Relaxed surfaces of Ag2CdSiO4 (I-4)

Miller indices refer to the conventional cell with roughly a = 5.1 Å, c = 8.8 Å. A slab's termination, or an adsorbate's site, needn't be the most stable one. Unless it was free, the lattice is the bulk crystal's, which may come from another functional.

A (213) slab (12 Ag, 6 Cd, 24 O and 6 Si atoms), relaxed in r2SCAN with the first 21 atoms held:
48
Lattice="5.748 0 0 2.1808 10.9815 0 0 0 25.8106" pbc="T T F"
O 3.46 2.545 10.797
O 5.821 3.738 11.114
Cd 1.386 2.008 11.16
O 3.594 5.186 11.314
O 6.348 7.543 11.417
Si 4.26 3.72 11.61
Ag 1.386 5.432 12.06
Ag 4.26 7.144 12.509
O 3.46 9.394 12.595
O 5.821 10.587 12.913
Cd 7.134 8.856 12.959
O 1.413 1.053 13.112
O 4.167 3.41 13.215
Si 4.26 10.569 13.408
Ag 4.954 1.299 13.858
Ag 2.08 3.011 14.308
O 1.279 5.261 14.394
O 3.64 6.454 14.711
Cd 4.954 4.724 14.757
O 7.161 7.902 14.91
O 4.167 10.259 15.014
O 2.601 10.978 7.094
Cd 6.464 10.472 7.725
O 0.649 2.572 7.89
O 2.742 0.925 8.074
Si 1.117 1.021 8.128
Ag 4.233 2.566 8.531
Ag 6.393 4.492 8.61
O 5.984 6.519 8.978
O 5.963 9.149 9.354
Cd 3.943 6.3 9.504
O 2.516 7.808 9.521
O 0.609 0.61 9.682
Si 6.676 7.757 9.811
Ag 3.895 9.656 10.192
Ag 4.223 0.293 10.675
Si 2.087 6.422 15.228
Ag 4.919 8.184 15.326
O 4.432 2.699 15.716
Ag 7.566 9.932 15.922
Cd 2.838 0.892 16.276
O 1.203 2.184 16.559
O 2.101 6.099 16.836
Si 5.378 2.146 16.95
O 4.791 0.625 17.226
Ag 3.551 4.615 17.48
Ag 6.409 4.77 17.568
O 5.083 3.235 18.168

A (101) slab (6 Ag, 3 Cd, 12 O and 3 Si atoms), relaxed in r2SCAN with the first 8 atoms held:
24
Lattice="5.007 0 0 -2.5035 5.1741 0 0 0 26.5689" pbc="T T F"
O -1.478 3.129 11.582
Cd 0 1.54 11.701
O 1.631 4.833 12.349
Si 2.503 3.522 12.796
O 1.478 2.284 13.109
Ag 2.503 0.329 13.892
O -1.631 3.84 14.145
Ag 0 2.31 14.987
O 0.856 0.694 7.134
Cd -0.297 4.363 7.531
O -0.81 2.451 8.261
Si -0.026 1.036 8.436
O 1.394 4.997 8.742
Ag 2.277 2.953 9.434
O 0.934 1.11 9.797
Ag -0.021 4.604 10.548
Cd 2.346 4.27 15.966
O 3.506 0.805 16.084
O 1.536 2.429 16.849
Si 2.42 1.112 17.276
O -1.052 4.951 17.41
Ag -0.287 2.935 18.136
O 3.099 1.395 18.734
Ag 4.848 0.18 18.818

A (112) slab (8 Ag, 4 Cd, 16 O and 4 Si atoms), relaxed in r2SCAN with the first 12 atoms held:
32
Lattice="5.748 0 0 0 7.081 0 0 0 25.0576" pbc="T T F"
Cd 3.567 0 10.648
Si 0.693 1.77 10.648
Ag 3.567 3.54 10.648
Ag 0.693 5.311 10.648
O 0.6 1.879 12.279
O 3.594 6.653 12.778
O 3.46 3.968 12.949
O 0.073 5.202 12.953
Ag 1.386 0 13.437
Ag 4.26 1.77 13.437
Cd 1.386 3.54 13.437
Si 4.26 5.311 13.437
O 2.599 6.696 7.189
O 2.504 3.933 7.308
Ag 2.732 1.747 7.503
O 4.792 5.264 7.625
Si 3.193 5.336 7.876
Cd 0.505 3.817 8.001
Ag 0.545 6.984 8.006
O 2.813 5.395 9.491
O 0.019 3.101 9.963
O 5.628 0.439 10.132
O 2.251 1.661 10.167
O 4.075 5.41 15.09
O 0.499 2.781 15.287
O 0.731 0.036 15.535
Ag 3.482 3.467 15.929
Ag 0.816 4.951 15.861
Cd 4.14 0.213 16.331
Si 0.92 1.504 16.292
O 2.53 1.673 16.607
O 5.543 1.446 17.439
